Relaxed structures from a DFT study of these cases:
- an O vacancy with added NH near the interface of amorphous SiO2 on amorphous InGaZnO4
- an O vacancy near the interface of amorphous SiO2 on amorphous InGaZnO4

They can include metastable forms and reference structures, such as a clean host or a free molecule. Learned potentials proposed many of the starting structures, and made any amorphous part.

A periodic cell (Ga20HIn20NO149Si35Zn20), relaxed in r2SCAN:
246
Lattice="11 0 0 0 11 0 0 0 26.3236" pbc="T T T"
Si 9.354 10.11 0.115
O 4.754 10.296 0.096
O 7.668 10.027 0.187
O 6.751 1.889 0.413
O 9.836 0.567 0.48
O 1.568 7.471 0.524
Zn 8.861 2.142 0.631
O 4.673 3.728 0.567
Zn 0.511 5.753 0.561
Ga 6.292 0.162 0.746
O 2.16 2.525 0.737
O 2.101 10.433 0.827
In 5.422 5.755 0.905
O 9.621 5.964 0.994
N 6.716 7.439 1.214
O 10.053 9.043 1.153
In 8.778 7.536 1.937
Ga 0.93 8.746 1.891
Zn 2.992 3.894 2.001
H 6.269 7.914 2.004
In 1.861 1.025 2.198
O 9.034 3.235 2.206
O 1.07 4.742 2.219
O 6.037 10.784 2.506
O 4.293 5.4 2.672
Zn 4.531 9.445 2.7
Ga 10.675 3.64 2.879
O 2.676 8.482 2.852
O 10.918 7.494 3.089
O 0.709 10.27 3.147
O 5.998 2.857 3.174
O 3.47 10.97 3.347
O 0.44 2.043 3.352
Zn 7.853 2.496 3.504
O 3.136 2.555 3.456
Zn 3.657 7 3.723
O 8.176 8.557 3.698
Ga 5.544 4.525 3.795
Zn 0.786 5.93 3.917
Zn 7.384 10.284 3.887
In 5.024 1.226 4.016
O 7.002 5.639 3.965
O 5.141 8.231 4.197
Ga 2.206 9.88 4.185
O 8.54 0.825 4.255
O 10.344 4.553 4.516
In 10.626 0.624 4.671
In 9.954 8.203 4.828
O 2.417 6.158 4.93
Zn 6.832 7.42 4.893
Ga 2.55 2.226 5.18
O 6.127 10.887 5.283
O 1.745 0.574 5.411
In 8.381 4.949 5.419
O 4.755 4.588 5.458
O 7.28 3.148 5.588
O 2.676 9.021 5.71
O 10.629 9.85 5.792
O 4.253 1.906 5.929
O 8.6 6.971 5.894
Zn 5.002 9.315 5.954
O 0.2 7.008 6.108
O 10.106 1.875 6.321
O 1.861 3.577 6.279
Zn 10.866 3.668 6.334
Ga 3.148 4.996 6.282
In 7.92 1.247 6.378
Ga 1.902 7.542 6.515
Ga 5.621 3.506 6.741
O 6.198 7.94 6.919
O 9.451 4.773 7.306
In 1.989 10.497 7.267
O 3.026 6.402 7.443
O 8.175 10.479 7.43
Ga 10.003 6.631 7.513
O 6.131 1.827 7.624
O 4.24 10.144 7.58
Ga 4.503 0.964 7.667
O 6.596 4.912 7.653
Zn 10.041 9.829 7.66
O 4.003 3.916 7.912
Ga 7.512 8.817 7.87
O 2.744 1.272 8.209
O 1.568 8.623 8.176
Zn 5.642 6.599 8.348
O 9.212 8.126 8.303
Zn 10.363 1.67 8.353
O 0.316 0.004 8.481
O 8.486 2.215 8.459
Ga 2.397 3.044 8.46
Ga 7.957 4.024 8.609
O 0.56 3.255 8.754
O 0.36 6.158 8.781
Ga 6.812 1.463 9.423
In 2.28 6.965 9.402
O 4.351 7.622 9.486
O 6.835 9.086 9.58
O 5.028 0.708 9.696
Ga 10.769 4.677 9.662
In 4.754 9.605 9.737
Zn 4.839 4.112 9.848
O 6.621 3.296 9.93
O 8.935 4.899 9.933
Zn 0.924 9.648 9.991
O 3.132 3.039 10.255
O 6.262 6.082 10.426
O 3.462 5.563 10.583
O 2.838 10.113 10.735
O 7.671 0.685 10.855
In 8.356 9.606 10.889
O 10.303 10.316 10.852
In 3.141 1.122 10.966
O 1.379 8.001 11.091
Ga 7.911 5.838 11.219
O 0.525 4.97 11.327
Ga 4.765 6.726 11.319
O 9.764 2.516 11.411
Zn 2.354 4.268 11.533
O 8.95 7.294 11.655
Ga 10.565 0.89 11.812
In 7.734 2.656 11.814
O 1.265 1.59 11.952
O 4.752 8.494 12.037
O 5.705 2.496 12.347
In 0.132 6.902 12.348
Zn 10.563 3.831 12.613
O 7.601 4.639 12.588
In 2.689 8.929 12.725
O 7.565 9.465 12.814
O 3.597 1.097 13.048
O 4.559 5.712 13.075
O 9.917 0.055 13.398
O 2.179 6.862 13.392
Si 5.1 1.525 13.533
O 2.442 4.162 13.461
Zn 8.502 7.888 13.545
Ga 5.748 9.189 13.522
O 10.227 5.496 13.644
O 5.923 0.122 13.658
Zn 7.902 0.201 13.689
O 10.395 8.389 13.685
O 1.36 10.162 13.751
In 5.946 4.211 13.894
Si 3.106 5.617 13.896
In 1.89 2.018 13.977
O 8.206 2.094 14
O 10.847 2.678 14.14
Si 10.823 9.886 14.133
O 6.635 7.742 14.388
O 4.071 9.206 14.507
O 5.088 2.523 14.779
Si 9.452 2.539 14.969
Si 9.747 5.446 15.188
O 8.644 6.642 15.409
O 9.074 4.019 15.528
O 6.347 5.289 15.535
O 3.414 5.637 15.485
Si 6.99 6.722 15.616
O 10.357 10.024 15.696
O 2.113 2.021 15.955
O 0.025 5.674 16.135
Si 4.044 9.681 16.076
O 9.703 1.541 16.211
O 5.375 10.573 16.283
O 2.735 10.516 16.493
O 7.889 10.745 16.482
Si 9.493 10.998 16.65
Si 3.585 5.102 17.01
O 6.633 7.404 17.034
Si 2.468 1.005 17.124
O 4.396 3.729 17.058
O 4.194 8.445 17.094
Si 6.505 0.168 17.25
O 6.311 1.769 17.393
O 2.086 4.928 17.625
Si 0.573 5.495 17.632
Si 4.963 2.517 17.933
Si 5.243 7.49 17.868
O 3.784 1.409 18.001
O 4.444 6.097 17.967
O 1.26 0.944 18.197
O 9.929 10.751 18.177
O 0.567 6.982 18.283
O 10.587 4.534 18.493
O 6.456 10.524 18.738
Si 10.924 0.704 19.039
O 10.07 2.057 19.293
O 5.722 8.061 19.317
O 5.357 3.086 19.408
O 2.605 8.075 19.616
Si 1.149 7.368 19.725
Si 10.345 3.565 19.766
Si 5.859 9.582 19.902
O 4.334 9.947 20.334
O 0.303 0.028 20.448
O 3.134 4.033 20.42
O 0.162 8.397 20.489
O 1.317 6.02 20.59
O 0.669 3.498 20.682
Si 4.713 3.847 20.66
O 9.121 4.104 20.707
O 5.297 5.349 20.879
Si 3.335 8.802 20.874
Si 1.781 4.566 21.093
Si 0.615 9.719 21.324
O 6.715 9.717 21.259
O 2.181 9.555 21.719
O 4.071 7.644 21.758
O 4.955 2.992 22.012
Si 5.037 6.39 22.09
Si 8.827 3.943 22.29
O 7.532 3.022 22.543
O 6.498 6.94 22.466
O 1.939 4.688 22.69
O 10.829 9.823 22.709
O 6.067 0.8 22.825
Si 6.752 10.335 22.776
O 8.92 8.027 22.87
Si 6.098 2.397 22.98
O 10.159 3.378 23.009
O 8.564 5.388 23.045
O 8.332 10.594 23.078
O 4.387 5.544 23.34
Si 7.881 6.865 23.255
Si 9.443 9.478 23.412
Si 2.929 5.053 23.898
O 6.106 9.357 23.871
O 5.754 2.811 24.512
Si 10.595 3.397 24.575
O 2.361 6.351 24.705
O 0.769 2.314 24.808
O 2.979 3.702 24.807
O 7.629 6.912 24.866
O 9.716 9.464 24.995
O 2.841 9.085 25.092
O 3.019 0.922 25.155
O 10.947 4.889 25.154
O 9.173 3.131 25.346
Si 2.267 2.367 25.442
In 8.747 5.232 25.64
Si 2.764 7.565 25.708
In 6.237 8.448 25.672
Si 3.162 10.469 25.917
Si 5.965 3.183 26.07
O 6.894 4.523 26.239
O 4.307 7.256 26.19

A periodic cell (Ga20HIn20NO149Si35Zn20), relaxed in r2SCAN:
246
Lattice="11 0 0 0 11 0 0 0 26.3236" pbc="T T T"
O 4.716 10.343 0.018
O 7.615 10.065 0.059
Si 9.298 10.126 0.09
O 6.689 1.937 0.409
O 1.457 7.471 0.435
O 9.751 0.579 0.503
Zn 0.451 5.741 0.522
Ga 6.232 0.196 0.562
O 4.629 3.785 0.565
Zn 8.818 2.182 0.654
O 2.156 2.479 0.729
O 2.017 10.389 0.761
In 5.426 5.844 0.964
O 9.558 5.951 0.962
O 9.937 9.052 1.167
N 6.604 7.601 1.291
Ga 0.804 8.706 1.844
In 8.672 7.505 1.932
Zn 3.014 3.842 1.958
In 1.891 0.952 2.186
O 1.056 4.731 2.179
O 9.008 3.199 2.281
O 6.311 10.797 2.424
O 4.312 5.326 2.696
H 7.241 10.917 2.684
Zn 5.99 8.723 2.752
Ga 10.691 3.609 2.868
O 2.353 8.166 2.872
O 10.688 7.415 3.042
O 0.751 10.222 3.146
O 3.521 10.865 3.14
O 6.001 2.742 3.245
O 0.437 1.998 3.29
O 3.158 2.536 3.469
Zn 7.857 2.413 3.581
Zn 3.63 6.94 3.618
Ga 5.562 4.441 3.797
Zn 0.816 5.972 3.805
O 8.005 8.596 3.81
Ga 2.392 9.674 3.945
In 4.958 1.086 3.97
O 7.04 5.553 3.966
O 5.118 8.008 4.306
O 8.545 0.778 4.407
O 10.413 4.526 4.52
In 10.723 0.588 4.652
In 9.919 8.165 4.808
O 2.396 6.141 4.927
Zn 7.592 10.13 4.936
Zn 6.768 7.217 5.077
Ga 2.614 2.251 5.204
O 5.821 10.694 5.254
O 1.795 0.635 5.417
In 8.474 4.905 5.378
O 4.809 4.609 5.475
O 7.329 3.147 5.638
O 2.707 9.03 5.646
O 10.674 9.804 5.746
O 4.343 1.943 5.943
O 8.604 6.925 5.934
Zn 4.813 9.155 5.978
O 0.19 7.019 6.107
O 1.939 3.593 6.335
Zn 10.957 3.703 6.336
Ga 3.192 5.032 6.26
O 10.251 1.883 6.352
Ga 1.91 7.542 6.452
In 8.149 1.428 6.553
Ga 5.639 3.475 6.748
O 8.153 10.302 6.939
O 6.171 7.872 6.981
In 1.991 10.509 7.198
O 9.493 4.751 7.314
O 3.06 6.436 7.421
Ga 10.009 6.625 7.513
Ga 4.542 0.917 7.603
Zn 10.078 9.768 7.585
O 4.215 10.11 7.632
O 6.208 1.742 7.673
O 6.622 4.877 7.681
O 4.074 3.931 7.937
Ga 7.504 8.792 7.853
O 1.574 8.632 8.123
O 2.782 1.273 8.186
O 9.208 8.142 8.31
Zn 10.5 1.702 8.415
Ga 2.463 3.051 8.438
Zn 5.636 6.538 8.384
O 0.3 10.969 8.442
O 8.586 2.214 8.525
Ga 7.99 4.021 8.632
O 0.628 3.28 8.792
O 0.368 6.178 8.782
In 2.294 6.991 9.371
Ga 6.731 1.458 9.524
O 4.37 7.633 9.503
O 6.877 9.29 9.508
Ga 10.795 4.696 9.67
In 4.739 9.617 9.747
O 4.994 0.714 9.756
Zn 4.858 4.115 9.86
O 8.957 4.92 9.944
O 6.65 3.302 9.95
Zn 0.933 9.659 9.965
O 3.156 3.05 10.257
O 6.28 6.119 10.432
O 3.472 5.578 10.571
O 2.819 10.122 10.746
O 10.319 10.351 10.838
O 7.688 0.713 10.902
In 8.382 9.619 10.909
In 3.135 1.133 10.966
O 1.38 8.01 11.068
Ga 7.926 5.862 11.225
O 0.542 4.995 11.334
Ga 4.763 6.742 11.323
O 9.789 2.547 11.415
Zn 2.37 4.282 11.521
O 8.951 7.334 11.643
Ga 10.575 0.913 11.816
In 7.768 2.693 11.842
O 1.272 1.616 11.958
O 4.759 8.517 12.033
In 0.143 6.923 12.342
O 5.725 2.517 12.352
Zn 10.604 3.851 12.625
O 7.6 4.676 12.598
In 2.686 8.953 12.717
O 7.563 9.474 12.815
O 3.605 1.116 13.045
O 4.557 5.733 13.073
O 9.912 0.07 13.387
O 2.18 6.886 13.387
Si 5.106 1.544 13.531
O 2.439 4.184 13.454
Ga 5.745 9.207 13.527
O 10.22 5.52 13.636
Zn 8.502 7.902 13.554
O 5.927 0.14 13.658
Zn 7.9 0.221 13.676
O 10.396 8.408 13.675
O 1.356 10.184 13.747
In 5.941 4.233 13.898
Si 3.103 5.638 13.894
In 1.904 2.036 13.981
O 8.213 2.112 14
O 10.854 2.691 14.149
Si 10.821 9.904 14.128
O 6.629 7.76 14.392
O 4.064 9.222 14.501
O 5.082 2.543 14.775
Si 9.457 2.557 14.973
Si 9.744 5.466 15.182
O 8.64 6.662 15.404
O 9.073 4.038 15.523
O 6.347 5.307 15.539
O 3.412 5.651 15.482
Si 6.985 6.742 15.621
O 10.343 10.038 15.685
O 2.115 2.041 15.956
O 0.024 5.69 16.126
Si 4.035 9.696 16.073
O 9.695 1.552 16.212
O 5.367 10.588 16.273
O 2.725 10.532 16.486
O 7.88 10.755 16.483
Si 9.483 0.009 16.648
Si 3.579 5.117 17.01
O 6.628 7.422 17.038
Si 2.462 1.019 17.123
O 4.39 3.744 17.06
O 4.189 8.46 17.09
Si 6.493 0.181 17.248
O 6.304 1.783 17.381
O 2.078 4.942 17.618
Si 0.562 5.503 17.627
Si 4.957 2.527 17.93
Si 5.235 7.508 17.872
O 3.78 1.418 17.997
O 4.437 6.115 17.964
O 1.248 0.963 18.188
O 9.926 10.752 18.169
O 0.547 6.988 18.28
O 10.574 4.532 18.476
O 6.429 10.541 18.736
Si 10.914 0.711 19.032
O 10.048 2.057 19.28
O 5.712 8.08 19.32
O 5.355 3.084 19.406
O 2.584 8.082 19.61
Si 1.132 7.369 19.724
Si 10.323 3.567 19.752
Si 5.837 9.603 19.907
O 4.309 9.952 20.336
O 0.301 0.029 20.433
O 3.11 4.011 20.382
O 0.142 8.393 20.488
O 1.308 6.013 20.575
O 0.643 3.495 20.669
Si 4.686 3.837 20.653
O 9.097 4.109 20.689
O 5.257 5.341 20.87
Si 3.312 8.803 20.876
Si 1.767 4.554 21.072
Si 0.594 9.721 21.318
O 6.693 9.763 21.261
O 2.156 9.552 21.721
O 4.042 7.639 21.751
O 4.913 2.978 22.005
Si 5.009 6.384 22.083
Si 8.792 3.949 22.271
O 6.477 6.942 22.422
O 7.488 3.039 22.513
O 1.937 4.66 22.665
O 10.791 9.844 22.688
Si 6.716 10.342 22.796
O 6.04 0.815 22.887
O 8.897 8.038 22.869
Si 6.064 2.417 22.986
O 10.108 3.361 22.999
O 8.537 5.398 23.023
O 8.295 10.595 23.111
Si 7.847 6.877 23.233
O 4.37 5.534 23.335
Si 9.421 9.487 23.417
Si 2.908 5.034 23.886
O 6.059 9.334 23.851
O 5.734 2.884 24.506
Si 10.542 3.389 24.567
O 2.32 6.334 24.666
O 0.713 2.31 24.821
O 2.938 3.68 24.795
O 7.575 6.914 24.838
O 2.825 9.062 25.048
O 9.74 9.481 24.993
O 2.951 0.9 25.109
O 10.896 4.888 25.117
O 9.119 3.134 25.345
Si 2.222 2.344 25.429
In 8.7 5.247 25.596
Si 2.708 7.55 25.676
In 6.164 8.433 25.668
Si 3.106 10.45 25.883
Si 5.917 3.249 26.071
O 4.241 7.226 26.173
O 6.863 4.569 26.283

A periodic cell (Ga20HIn20NO149Si35Zn20, charge +2), relaxed in r2SCAN:
246
Lattice="11 0 0 0 11 0 0 0 26.3236" pbc="T T T"
Si 9.346 10.115 0.108
O 7.659 10.023 0.182
O 4.697 10.266 0.223
O 6.742 1.883 0.413
O 9.814 0.565 0.54
Zn 0.518 5.742 0.535
O 1.575 7.451 0.529
Zn 8.842 2.146 0.636
O 4.673 3.729 0.58
Ga 6.285 0.156 0.741
O 2.154 2.508 0.74
O 2.028 10.394 0.83
In 5.437 5.753 0.896
O 9.626 5.932 0.996
O 10.055 9.039 1.135
N 6.728 7.438 1.22
Ga 0.94 8.771 1.846
In 8.791 7.527 1.92
Zn 3.021 3.883 1.972
H 6.28 7.914 2.008
In 1.841 1.022 2.189
O 9.05 3.216 2.227
O 1.086 4.737 2.211
O 6.055 10.815 2.519
Zn 4.518 9.474 2.595
O 4.307 5.417 2.673
O 2.688 8.492 2.837
Ga 10.696 3.647 2.88
O 10.929 7.506 3.074
O 6.019 2.878 3.188
O 0.704 10.272 3.167
O 3.466 10.981 3.324
O 0.464 2.059 3.387
Zn 7.861 2.502 3.525
O 3.16 2.569 3.457
Zn 3.682 7.021 3.7
O 8.192 8.57 3.694
Ga 5.552 4.547 3.79
Zn 0.821 5.945 3.86
Zn 7.392 10.29 3.871
In 5.021 1.241 3.989
O 7.013 5.659 3.975
O 5.155 8.276 4.175
Ga 2.225 9.871 4.162
O 8.55 0.829 4.279
O 10.362 4.567 4.518
In 10.645 0.622 4.676
In 9.978 8.214 4.81
O 2.426 6.188 4.924
Zn 6.845 7.444 4.873
Ga 2.559 2.238 5.168
O 6.153 10.913 5.282
O 1.756 0.588 5.425
In 8.401 4.968 5.409
O 4.769 4.604 5.458
O 7.305 3.16 5.604
O 2.687 9.037 5.707
O 10.615 9.863 5.809
O 4.266 1.91 5.93
O 8.613 6.993 5.9
Zn 5.007 9.329 5.924
O 0.204 7.035 6.118
O 10.114 1.882 6.341
O 1.877 3.583 6.29
Zn 10.88 3.69 6.316
Ga 3.159 5.009 6.268
In 7.907 1.242 6.378
Ga 1.919 7.54 6.478
Ga 5.633 3.515 6.732
O 6.207 7.957 6.899
O 9.456 4.784 7.311
In 2.017 10.508 7.256
O 3.041 6.42 7.431
Ga 10.003 6.653 7.511
O 8.166 10.511 7.489
O 6.149 1.842 7.638
O 4.272 10.155 7.56
Ga 4.526 0.975 7.653
O 6.592 4.916 7.673
Zn 10.035 9.845 7.66
O 4.018 3.931 7.907
Ga 7.511 8.827 7.871
O 2.771 1.269 8.249
O 1.578 8.654 8.187
Zn 10.376 1.693 8.34
Zn 5.614 6.604 8.304
O 9.215 8.146 8.322
Ga 2.415 3.059 8.445
O 0.323 0.024 8.488
O 8.51 2.224 8.485
Ga 7.97 4.036 8.602
O 0.577 3.261 8.759
O 0.359 6.176 8.781
Ga 6.838 1.449 9.432
In 2.28 6.97 9.382
O 4.357 7.623 9.472
Ga 10.771 4.688 9.649
O 6.841 9.066 9.591
O 5.067 0.691 9.708
In 4.766 9.599 9.735
Zn 4.869 4.142 9.824
O 6.644 3.279 9.947
O 8.935 4.908 9.941
Zn 0.933 9.631 9.951
O 3.165 3.057 10.245
O 6.23 6.044 10.426
O 3.436 5.587 10.572
O 2.833 10.11 10.71
O 10.317 10.31 10.804
O 7.711 0.679 10.896
In 3.139 1.123 10.9
In 8.392 9.516 10.881
O 1.364 8.021 11.078
Ga 7.894 5.858 11.201
O 0.522 4.976 11.32
Ga 4.748 6.732 11.311
O 9.794 2.529 11.389
Zn 2.36 4.27 11.513
O 8.92 7.327 11.645
Ga 10.579 0.889 11.768
In 7.772 2.706 11.802
O 1.274 1.587 11.914
O 4.746 8.5 12.03
O 5.742 2.506 12.369
In 0.151 6.901 12.353
Zn 10.602 3.835 12.616
O 7.609 4.67 12.589
In 2.684 8.953 12.72
O 7.563 9.457 12.818
O 3.61 1.081 12.994
O 4.541 5.708 13.058
O 9.894 0.043 13.329
O 2.417 4.163 13.44
O 2.175 6.871 13.374
Si 5.096 1.504 13.508
Ga 5.727 9.176 13.533
Zn 7.903 0.214 13.602
O 10.234 5.496 13.633
Zn 8.498 7.88 13.573
O 5.933 0.116 13.654
O 10.388 8.397 13.655
O 1.337 10.196 13.726
In 1.892 1.993 13.938
In 5.943 4.248 13.867
Si 3.088 5.613 13.887
O 8.201 2.084 13.972
O 10.839 2.652 14.116
Si 10.803 9.896 14.111
O 6.623 7.723 14.365
O 4.056 9.22 14.501
O 5.061 2.544 14.728
Si 9.443 2.531 14.957
Si 9.746 5.443 15.18
O 8.635 6.644 15.373
O 9.057 4.016 15.486
O 6.347 5.279 15.528
O 3.409 5.628 15.468
Si 6.981 6.718 15.617
O 10.312 10.037 15.655
O 2.184 2.022 15.903
O 0.008 5.663 16.138
Si 4.029 9.681 16.084
O 9.683 1.537 16.194
O 5.359 10.576 16.277
O 2.716 10.515 16.49
O 7.868 10.741 16.497
Si 9.468 10.996 16.65
O 4.401 3.723 17.031
Si 3.575 5.092 17.001
O 6.617 7.405 17.021
Si 2.467 1.012 17.111
O 4.18 8.434 17.082
Si 6.483 0.165 17.263
O 6.291 1.769 17.38
O 2.076 4.907 17.603
Si 0.563 5.479 17.64
Si 4.954 2.524 17.94
Si 5.227 7.486 17.871
O 3.77 1.417 17.998
O 4.437 6.087 17.952
O 1.219 1.011 18.125
O 9.938 10.743 18.16
O 0.56 6.964 18.287
O 10.58 4.507 18.487
O 6.418 10.529 18.75
Si 10.922 0.712 19.02
O 10.047 2.043 19.301
O 5.711 8.059 19.311
O 5.342 3.1 19.406
O 2.589 8.039 19.636
Si 1.122 7.354 19.74
Si 10.337 3.551 19.773
Si 5.828 9.578 19.913
O 4.299 9.929 20.332
O 0.371 0.025 20.397
O 3.126 4.072 20.409
O 0.137 8.401 20.48
O 1.258 6.007 20.614
O 0.667 3.475 20.68
Si 4.7 3.864 20.663
O 9.117 4.101 20.713
O 5.309 5.354 20.888
Si 3.314 8.778 20.892
Si 1.763 4.56 21.099
Si 0.608 9.721 21.308
O 6.675 9.706 21.277
O 2.158 9.52 21.742
O 4.07 7.636 21.776
O 4.929 3 22.011
Si 5.04 6.385 22.105
Si 8.815 3.936 22.292
O 7.509 3.031 22.547
O 6.496 6.945 22.496
O 1.935 4.662 22.698
O 10.785 9.881 22.666
O 6.03 0.807 22.818
Si 6.706 10.338 22.788
O 8.923 8.036 22.88
Si 6.074 2.402 22.973
O 10.141 3.351 23.011
O 8.57 5.382 23.062
O 8.283 10.593 23.101
Si 7.892 6.865 23.257
O 4.388 5.529 23.351
Si 9.425 9.503 23.4
Si 2.934 5.023 23.898
O 6.043 9.388 23.904
O 5.736 2.808 24.513
Si 10.595 3.368 24.567
O 2.363 6.309 24.729
O 0.766 2.285 24.811
O 2.983 3.668 24.809
O 7.648 6.916 24.875
O 9.73 9.512 24.982
O 10.941 4.866 25.146
O 2.841 9.059 25.105
O 3.013 0.887 25.187
Si 2.264 2.34 25.441
O 9.179 3.112 25.361
In 8.75 5.222 25.618
Si 2.772 7.535 25.709
In 6.247 8.425 25.66
Si 3.13 10.435 25.943
Si 5.957 3.179 26.064
O 6.899 4.511 26.24
O 4.318 7.243 26.192

A periodic cell (Ga20HIn20NO149Si35Zn20), relaxed in r2SCAN:
246
Lattice="11 0 0 0 11 0 0 0 26.3236" pbc="T T T"
O 7.656 10.035 0.134
Si 9.343 10.109 0.131
O 4.642 10.32 0.221
O 6.734 1.902 0.362
O 9.821 0.563 0.517
O 1.481 7.484 0.467
Zn 8.837 2.138 0.626
O 4.644 3.727 0.563
Ga 6.306 0.175 0.711
O 2.135 2.515 0.749
Zn 0.418 5.798 0.66
O 1.977 10.434 0.784
In 5.376 5.811 0.892
O 9.523 6.029 1.093
O 9.966 9.031 1.209
N 6.43 7.604 1.312
In 8.481 7.608 1.86
Ga 0.887 8.723 1.872
Zn 3.02 3.851 1.984
In 1.844 1.004 2.192
O 9.044 3.196 2.23
O 1.063 4.715 2.235
Zn 4.522 9.461 2.251
O 6.109 10.84 2.479
O 4.292 5.326 2.67
O 2.742 8.468 2.723
Ga 10.688 3.6 2.895
H 5.823 7.804 2.911
O 0.069 7.473 3.109
O 6.041 2.829 3.199
O 0.759 10.223 3.178
O 3.516 10.933 3.189
O 0.447 2.002 3.378
Zn 7.884 2.422 3.531
O 3.153 2.517 3.463
Zn 3.623 6.961 3.57
Ga 5.588 4.509 3.772
O 5.324 8.03 3.773
O 8.222 8.546 3.754
Zn 0.828 5.884 3.948
Zn 7.379 10.258 3.882
In 5.024 1.177 3.96
O 7.044 5.624 3.99
Ga 2.341 9.822 4.095
O 8.572 0.77 4.334
O 10.386 4.507 4.541
In 10.688 0.557 4.692
In 10.049 8.179 4.774
O 2.504 6.153 4.921
Zn 6.927 7.403 4.943
Ga 2.605 2.207 5.198
O 6.041 10.774 5.22
O 1.852 0.52 5.389
O 4.816 4.552 5.446
In 8.435 4.919 5.408
O 7.35 3.111 5.614
O 2.939 8.967 5.601
O 10.759 9.787 5.818
O 4.315 1.891 5.938
O 8.707 6.943 5.9
Zn 4.98 9.387 6.037
O 0.314 6.973 6.071
O 1.908 3.578 6.267
Ga 3.217 4.962 6.261
In 8.037 1.253 6.437
O 10.219 1.814 6.362
Zn 10.914 3.634 6.35
Ga 2.043 7.527 6.431
Ga 5.675 3.456 6.718
O 6.195 7.956 6.81
In 2.015 10.491 7.247
O 9.495 4.747 7.309
O 8.221 10.402 7.346
O 3.259 6.427 7.394
Ga 10.072 6.619 7.455
O 6.182 1.773 7.631
O 6.592 4.905 7.636
Ga 4.511 0.985 7.711
Zn 10.082 9.77 7.653
O 4.22 10.165 7.665
O 4.045 3.911 7.919
Ga 7.537 8.761 7.852
O 1.651 8.58 8.04
Zn 5.354 6.573 8.076
O 2.741 1.296 8.213
O 9.241 8.077 8.298
Zn 10.434 1.648 8.405
O 8.543 2.208 8.46
Ga 2.445 3.07 8.505
O 0.354 10.944 8.507
Ga 7.98 4.035 8.596
O 0.437 6.131 8.724
O 0.6 3.253 8.785
Ga 6.835 1.462 9.434
In 2.294 7.016 9.369
O 4.386 7.643 9.473
O 6.862 9.098 9.546
Ga 10.783 4.696 9.646
O 5.038 0.731 9.729
In 4.785 9.62 9.787
O 6.677 3.286 9.923
Zn 4.921 4.19 9.87
O 8.949 4.929 9.917
Zn 0.945 9.728 10.056
O 3.197 3.082 10.284
O 6.2 5.956 10.501
O 3.406 5.63 10.579
O 2.852 10.145 10.766
O 7.679 0.677 10.864
In 8.366 9.598 10.892
O 10.295 10.357 10.871
In 3.178 1.16 10.996
O 1.362 8.041 11.055
Ga 7.893 5.826 11.216
O 0.51 4.999 11.322
Ga 4.751 6.742 11.313
O 9.767 2.536 11.412
Zn 2.348 4.306 11.527
O 8.917 7.304 11.641
Ga 10.571 0.923 11.839
In 7.738 2.654 11.825
O 1.28 1.611 11.953
O 4.76 8.518 12.028
O 5.705 2.51 12.345
In 0.129 6.928 12.329
Zn 10.534 3.872 12.613
O 7.644 4.634 12.612
In 2.693 8.953 12.737
O 7.562 9.477 12.814
O 3.601 1.125 13.08
O 4.546 5.733 13.079
O 9.919 0.079 13.412
O 2.174 6.894 13.377
Si 5.11 1.55 13.548
O 2.425 4.197 13.46
Zn 8.49 7.887 13.541
Ga 5.751 9.209 13.53
O 10.228 5.532 13.647
O 5.927 0.143 13.666
Zn 7.906 0.209 13.69
O 10.38 8.408 13.659
O 1.352 10.166 13.757
In 5.956 4.245 13.888
Si 3.096 5.647 13.898
In 1.891 2.068 13.981
O 8.205 2.101 14.005
O 10.84 2.699 14.127
Si 10.815 9.895 14.134
O 6.631 7.762 14.396
O 4.076 9.229 14.512
O 5.112 2.557 14.784
Si 9.453 2.551 14.969
Si 9.745 5.467 15.19
O 8.637 6.659 15.414
O 9.079 4.034 15.525
O 6.337 5.315 15.539
O 3.394 5.675 15.489
Si 6.983 6.746 15.628
O 10.332 10.014 15.692
O 2.113 2.059 15.958
O 0.021 5.699 16.137
Si 4.045 9.709 16.083
O 9.712 1.542 16.202
O 5.378 10.595 16.299
O 2.738 10.554 16.485
O 7.884 10.763 16.517
Si 9.491 0.003 16.654
O 4.388 3.761 17.049
Si 3.576 5.134 17.013
O 6.625 7.431 17.043
Si 2.47 1.04 17.124
O 4.185 8.473 17.103
Si 6.498 0.193 17.278
O 6.309 1.797 17.402
O 2.079 4.957 17.631
Si 0.56 5.512 17.637
Si 4.962 2.555 17.931
Si 5.235 7.52 17.88
O 3.785 1.445 18.003
O 4.437 6.126 17.971
O 1.263 0.973 18.194
O 9.948 10.747 18.172
O 0.537 6.993 18.302
O 10.575 4.534 18.478
O 6.432 10.56 18.773
Si 10.928 0.713 19.033
O 10.054 2.055 19.275
O 5.712 8.092 19.328
O 5.36 3.141 19.396
O 2.573 8.078 19.637
Si 1.114 7.375 19.748
Si 10.338 3.561 19.75
Si 5.831 9.61 19.931
O 4.298 9.96 20.344
O 0.311 0.041 20.44
O 3.138 4.09 20.402
O 0.129 8.408 20.507
O 0.675 3.482 20.646
O 1.272 6.023 20.61
Si 4.714 3.89 20.657
O 9.123 4.097 20.698
O 5.311 5.382 20.904
Si 3.304 8.812 20.892
Si 1.765 4.566 21.08
Si 0.586 9.735 21.333
O 6.668 9.738 21.305
O 2.148 9.558 21.742
O 4.049 7.661 21.771
O 4.945 3.008 21.992
Si 5.016 6.412 22.12
Si 8.814 3.959 22.281
O 7.525 3.026 22.531
O 6.458 6.982 22.538
O 1.912 4.635 22.678
O 10.778 9.874 22.7
Si 6.698 10.35 22.829
O 6.036 0.827 22.857
O 8.902 8.049 22.887
Si 6.083 2.426 22.976
O 10.145 3.421 23.024
O 8.534 5.411 22.993
O 8.276 10.589 23.159
O 4.338 5.55 23.343
Si 7.874 6.873 23.269
Si 9.421 9.494 23.444
Si 2.872 5.071 23.886
O 6.011 9.405 23.931
O 5.727 2.878 24.493
Si 10.551 3.429 24.599
O 2.249 6.396 24.6
O 0.726 2.346 24.832
O 2.924 3.744 24.837
O 7.653 6.915 24.885
O 9.758 9.473 25.018
O 2.976 0.941 25.15
O 2.789 9.108 25.066
O 10.883 4.913 25.224
O 9.123 3.143 25.351
Si 2.228 2.391 25.451
Si 2.672 7.569 25.643
In 8.721 5.248 25.716
In 6.188 8.409 25.683
Si 3.074 10.484 25.908
Si 5.937 3.21 26.061
O 4.194 7.209 26.11
O 6.861 4.546 26.267
